Relaxed structures: GaSb/In0.25Al0.75As on In0.5625Ga0.4375As(001)

Each layer is strained to the substrate's lattice, and an alloy is one quasirandom cell.

Bulk In0.25Al0.75As, strained in its (001) plane (12 Al, 16 As and 4 In atoms), relaxed in r2SCAN+rVV10:
32
Lattice="8.3382 0 0 0 8.3382 0 0 0 11.2607" pbc="T T T"
Al 4.214 4.185 0.678
Al 8.291 4.188 0.676
Al 4.221 8.322 0.68
In 8.284 8.318 0.678
As 2.082 4.169 1.935
As 2.182 0.001 2.021
As 6.252 4.182 2.134
As 6.153 8.331 2.22
In 2.098 2.106 3.547
In 2.099 6.233 3.545
Al 6.238 6.24 3.544
Al 6.237 2.102 3.553
As 4.265 2.093 5.04
As 8.241 2.085 5.014
As 4.279 6.244 5.016
As 8.23 6.254 4.99
Al 4.211 4.183 6.36
Al 8.29 4.184 6.355
Al 4.214 8.323 6.366
Al 8.293 8.324 6.36
As 2.091 4.266 7.63
As 2.084 8.242 7.656
As 6.255 0 7.789
As 6.24 4.169 7.763
In 2.107 2.098 9.122
Al 6.238 2.1 9.13
Al 2.103 6.238 9.115
Al 6.241 6.238 9.128
As 8.332 6.154 10.446
As 8.233 2.183 10.532
As 4.184 6.252 10.53
As 4.282 2.084 10.617

A superlattice of the two layers (17 Al, 24 As, 24 Ga, 7 In and 24 Sb atoms), relaxed in r2SCAN:
96
Lattice="8.3382 0 0 0 8.3382 0 0 0 35.8045" pbc="T T T"
Ga 4.206 0.004 0.824
Ga 8.296 0.004 0.808
Ga 8.296 4.166 0.816
Ga 4.208 4.166 0.864
Sb 2.079 0.004 2.346
Sb 6.256 0.002 2.432
Sb 2.072 4.166 2.361
Sb 6.265 4.168 2.45
Ga 2.08 2.082 3.935
Ga 2.08 6.257 3.928
Ga 6.257 2.081 3.996
Ga 6.257 6.258 3.993
Sb 0.015 2.082 5.537
Sb 4.153 2.084 5.531
Sb 0.016 6.256 5.534
Sb 4.152 6.255 5.528
Ga 0.008 -0.001 7.103
Ga 4.161 0 7.102
Ga 0.007 4.17 7.102
Ga 4.162 4.17 7.101
Sb 2.083 0 8.676
Sb 6.256 0 8.664
Sb 2.084 4.17 8.679
Sb 6.254 4.17 8.668
Ga 2.081 2.082 10.243
Ga 6.258 2.082 10.241
Ga 2.081 6.257 10.243
Ga 6.258 6.256 10.241
Sb 0.003 2.083 11.821
Sb 4.167 2.074 11.803
Sb 0.003 6.255 11.82
Sb 4.167 6.265 11.803
Ga 4.163 4.17 13.348
Ga 0.009 0 13.4
Ga 4.163 0 13.392
Ga 0.01 4.17 13.394
Sb 6.231 4.171 14.917
Sb 6.251 -0.001 14.953
Sb 2.111 4.171 14.951
Sb 2.09 8.337 14.984
Ga 2.114 2.099 16.542
Ga 6.231 2.1 16.495
Ga 2.115 6.24 16.549
Ga 6.231 6.239 16.499
Sb 8.319 2.177 18.034
Sb 8.317 6.161 18.043
Sb 4.197 2.083 18.128
Sb 4.199 6.256 18.137
Al 4.215 0.005 19.745
In 8.287 0.004 19.708
Al 4.208 4.165 19.735
Al 8.295 4.165 19.738
As 2.081 4.166 20.999
As 2.173 0.003 21.078
As 6.25 4.159 21.183
As 6.163 0.011 21.265
In 2.096 2.102 22.609
Al 6.238 2.097 22.618
In 2.097 6.236 22.6
Al 6.24 6.241 22.576
As 8.223 6.253 24.031
As 4.265 2.093 24.093
As 8.241 2.085 24.069
As 4.285 6.243 24.054
Al 4.212 4.185 25.402
Al 8.289 4.186 25.398
Al 4.215 8.32 25.406
Al 8.291 8.321 25.401
As 2.091 4.267 26.665
As 2.084 8.24 26.689
As 6.241 4.17 26.8
As 6.254 8.337 26.823
Al 2.101 6.239 28.144
In 2.106 2.097 28.156
Al 6.239 2.099 28.159
Al 6.241 6.239 28.157
As 8.33 6.157 29.467
As 4.184 6.254 29.549
As 4.285 2.082 29.642
As 8.23 2.179 29.561
Al 4.215 4.188 30.952
Al 8.288 4.191 30.952
Al 4.221 8.317 30.959
In 8.281 8.313 30.967
As 2.083 4.172 32.196
As 2.186 8.336 32.296
As 6.249 4.192 32.407
As 6.145 8.321 32.506
In 2.102 2.112 33.804
Al 6.232 2.107 33.805
In 2.103 6.227 33.812
Al 6.232 6.234 33.839
As 8.237 2.089 35.243
As 4.269 2.107 35.288
As 4.263 6.232 35.304
As 8.243 6.251 35.258
